Relaxed crystal structures

AuPo2Cl (Cmcm), relaxed in r2SCAN+rVV10:
{"group": "Cmcm", "cell": {"a": 4.176, "b": 12.373, "c": 8.864}, "sites": [["Au", "4c", 0, 0.0937, 0.25], ["Po", "8f", 0, 0.3853, 0.546], ["Cl", "4c", 0, 0.8395, 0.25]]}

KAuPo (P63/mmc), relaxed in r2SCAN+rVV10:
{"group": "P6_3/mmc", "cell": {"a": 4.843, "c": 9.592}, "sites": [["K", "2a", 0, 0, 0], ["Au", "2d", "1/3", "2/3", 0.75], ["Po", "2c", "1/3", "2/3", 0.25]]}

AuGaPo2 (I-42d), relaxed in r2SCAN+rVV10:
{"group": "I-42d", "cell": {"a": 6.46, "c": 12.6}, "sites": [["Au", "4a", 0, 0, 0], ["Ga", "4b", 0, 0, 0.5], ["Po", "8d", 0.2571, 0.25, 0.125]]}

KAuCdPo2 (I-4m2), relaxed in r2SCAN+rVV10:
{"group": "I-4m2", "cell": {"a": 4.493, "c": 15.612}, "sites": [["K", "2a", 0, 0, 0], ["Au", "2c", 0, 0.5, 0.25], ["Cd", "2d", 0, 0.5, 0.75], ["Po", "4e", 0, 0, 0.3743]]}

KAuPo (I-4m2), relaxed in r2SCAN+rVV10:
{"group": "I-4m2", "cell": {"a": 4.777, "c": 17.245}, "sites": [["K", "4e", 0, 0, 0.403], ["Au", "4e", 0, 0, 0.1662], ["Po", "2a", 0, 0, 0], ["Po", "2c", 0, 0.5, 0.25]]}

KAuPo (Pmma), relaxed in r2SCAN+rVV10:
{"group": "Pmma", "cell": {"a": 5.661, "b": 4.954, "c": 7.387}, "sites": [["K", "2f", 0.25, 0.5, 0.7239], ["Au", "2a", 0, 0, 0], ["Po", "2e", 0.25, 0, 0.3158]]}

AuTlPo (Pmma), relaxed in r2SCAN+rVV10:
{"group": "Pmma", "cell": {"a": 6.412, "b": 4.553, "c": 6.359}, "sites": [["Tl", "2f", 0.25, 0.5, 0.7655], ["Au", "2a", 0, 0, 0], ["Po", "2e", 0.25, 0, 0.344]]}

KAuPo (I41md), relaxed in r2SCAN+rVV10:
{"group": "I4_1md", "cell": {"a": 4.855, "c": 16.745}, "sites": [["K", "4a", 0, 0, 0], ["Au", "4a", 0, 0, 0.5838], ["Po", "4a", 0, 0, 0.4162]]}

AuBiPo2 (R-3m), relaxed in r2SCAN+rVV10:
{"group": "R-3m", "cell": {"a": 4.433, "c": 21.284}, "sites": [["Au", "3a", 0, 0, 0], ["Bi", "3b", 0, 0, 0.5], ["Po", "6c", 0, 0, 0.2599]]}

LiAuPo (P63/mmc), relaxed in r2SCAN+rVV10:
{"group": "P6_3/mmc", "cell": {"a": 4.772, "c": 7.612}, "sites": [["Li", "2a", 0, 0, 0], ["Au", "2d", "1/3", "2/3", 0.75], ["Po", "2c", "1/3", "2/3", 0.25]]}
